Relaxed structures: amorphous Al57Si43 oxynitride with 28% N

A learned potential made each cell by melting and quenching, and DFT then relaxed it at 0 K.

A cell of the glass, with its volume free (Al22N16O43Si17), relaxed in r2SCAN+rVV10:
98
Lattice="10.4377 0 0 0 10.4377 0 0 0 10.4377" pbc="T T T"
O 2.501 3.715 0.025
O 1.529 5.996 0.14
Al 6.884 4.492 0.326
Si 2.95 2.198 0.447
N 8.41 5.538 0.41
N 2.913 8.541 0.385
Si 9.646 9.305 0.367
O 7.416 2.707 0.46
Al 1.28 7.864 0.516
N 8.125 8.682 0.615
O 4.504 2.186 0.726
Si 1.825 4.705 1.134
O 5.506 8.672 1.221
O 6.876 0.519 1.299
O 0.272 4.022 1.341
O 9.524 1.766 1.419
O 0.408 9.136 1.414
Si 6.927 9.304 1.589
O 5.817 4.889 1.745
Si 3.942 8.59 1.687
O 1.929 1.997 1.78
Si 9.178 5.042 1.811
Si 0.371 2.478 2.014
Al 7.785 2.078 2.327
O 10.126 6.237 2.428
Al 4.332 5.528 2.485
O 3.828 7.173 2.468
N 2.645 4.621 2.602
O 3.665 9.905 2.664
N 8.366 3.945 2.779
O 7.281 8.95 3.151
O 6.224 2.531 3.262
Al 6.551 4.259 3.33
O 0.534 2.636 3.611
Al 2.412 3.021 3.709
N 8.299 1.062 3.893
Si 10.357 6.916 3.915
O 9.994 8.451 3.908
Si 3.891 0.137 4.153
N 4.688 5.113 4.236
O 1.573 6.841 4.161
N 3.347 1.711 4.543
Al 9.054 9.778 4.527
Al 6.579 1.39 4.58
Si 6.487 8.939 4.621
N 5.505 10.323 4.612
Al 9.675 1.967 4.697
Al 2.854 5.521 4.651
O 7.124 5.201 4.811
O 5.678 7.552 4.816
O 9.75 5.985 5.053
O 2.775 9.702 5.058
O 10.375 0.434 5.18
Si 5.704 5.986 5.235
O 2.336 3.951 5.327
Al 2.164 8.065 5.33
Al 8.695 4.779 5.638
N 7.802 8.969 5.676
O 9.651 3.245 5.913
O 3.205 6.793 5.916
Al 1.403 0.083 6.037
O 6.653 2.295 6.093
Al 3.025 2.49 6.236
O 0.996 8.793 6.361
N 5.545 5.922 6.96
N 1.54 1.668 7.104
O 4.709 0.834 7.185
O 8.166 4.862 7.269
Si 5.765 2.064 7.388
Al 0.259 3.095 7.376
O 4.498 3.261 7.386
Si 7.892 8.756 7.37
Al 3.93 7.077 7.502
O 9.336 9.3 7.783
Si 7.054 5.782 7.955
Al 0.401 8.454 8.004
N 3.974 8.782 7.961
O 6.717 9.735 7.963
Si 4.812 4.761 8.135
Si 5.141 9.931 8.094
O 0.954 4.456 8.166
O 1.37 7.028 8.176
N 7.699 7.286 8.327
N 3.461 5.603 8.551
O 1.401 9.72 8.726
Al 0.841 0.945 8.849
O 6.492 1.899 8.807
O 9.998 2.319 8.839
Si 1.813 5.636 8.775
N 6.167 4.838 9.13
Al 3.076 9.657 9.438
O 4.816 0.044 9.641
O 2.359 1.134 9.842
O 10.182 7.938 9.848
O 9.692 0.261 9.958
Al 8.438 7.176 10.023
Al 8.855 1.852 10.104
Al 5.855 1.341 10.426

A cell of the glass, with its volume free (Al23N17O45Si18), relaxed in r2SCAN+rVV10:
103
Lattice="10.6698 0 0 0 10.6698 0 0 0 10.6698" pbc="T T T"
O 3.851 4.015 0.016
N 9.86 0.098 0.128
O 4.92 6.477 0.19
Si 8.562 1.172 0.38
N 9.073 8.022 0.402
Al 3.326 5.594 0.451
O 0.969 8.833 0.459
Si 2.304 9.824 0.473
Al 4.848 2.739 0.627
O 9.195 5.005 0.59
N 3.718 8.934 0.667
O 1.459 2.395 0.752
O 6.432 3.732 0.885
Si 7.48 8.25 0.904
Al 1.039 7.187 1.134
Al 6.007 5.42 1.292
Si 9.139 6.455 1.252
N 7.412 6.645 1.698
N 2.512 6.52 1.83
O 2.059 10.651 1.799
N 8.05 1.387 2.066
O 10.465 6.564 2.28
O 7.229 9.098 2.286
Al 1.347 2.644 2.43
Al 6.721 2.806 2.419
N 4.882 2.468 2.501
Si 4.071 9.112 2.479
N 4.77 5.194 2.637
O 4.965 10.417 2.552
O 10.363 2.939 2.757
O 2.087 4.165 2.945
Si 3.795 6.499 3.026
N 4.911 7.766 2.952
Al 3.845 3.79 3.24
Al 6.678 7.569 3.241
Al 7.482 10.626 3.198
Si 9.026 2.42 3.4
Si 1.832 10.591 3.399
O 7.842 3.537 3.531
Al 1.176 5.647 3.545
Al 4.677 1.052 3.619
N 2.4 1.526 3.696
N 2.785 9.205 3.728
O 0.281 10.387 3.716
O 6.463 1 4.209
O 8.511 9.773 4.32
N 2.809 6.46 4.492
O 7.187 7 4.719
Si 9.783 10.603 4.847
N 9.284 1.574 4.852
O 0.175 5.405 4.91
O 3.504 3.65 5.045
Si 2.806 8.156 5.175
Si 2.858 2.065 5.281
N 4.293 1.147 5.494
Al 6.124 1.481 5.88
Al 3.061 5.201 5.954
O 1.488 8.169 6.075
N 4.199 8.641 6.098
Si 7.683 6.892 6.224
O 1.651 1.97 6.274
O 10.396 10.051 6.251
Al 9.965 5.357 6.406
O 9.228 7.38 6.35
Al 8.923 2.359 6.482
O 7.97 5.314 6.654
Al 4.458 10.35 6.703
O 4.252 6.089 6.84
N 7.106 2.596 6.91
O 10.142 3.595 6.886
Al 0.013 8.181 7.038
O 6.147 0.149 7.141
Si 4.865 7.522 7.203
O 6.519 7.471 7.215
O 2.229 4.438 7.32
O 8.847 0.947 7.631
Al 1.122 2.956 7.631
O 0.3 6.301 7.702
Al 6.912 4.201 7.763
Al 10.332 0.09 7.893
O 3.576 0.111 8.081
Al 7.213 1.114 8.223
O 5.287 4.23 8.362
O 0.444 1.542 8.575
N 10.45 9.101 8.641
O 2.754 2.581 8.731
Al 3.598 4.192 8.755
O 4.471 8.005 8.752
O 8.135 4.203 9.031
Si 0.955 5.707 9.07
Si 3.313 1.141 9.239
O 0.225 4.222 9.299
O 2.576 5.659 9.448
O 2.071 0.271 10.007
O 7.339 1.063 9.986
Si 9.367 4.028 9.987
O 4.515 1.381 10.275
O 0.445 6.539 10.334
Si 4.825 8.06 10.315
Si 10.134 9.17 10.267
Al 0.477 1.473 10.364
O 6.351 8.615 10.499
O 9.487 2.519 10.606
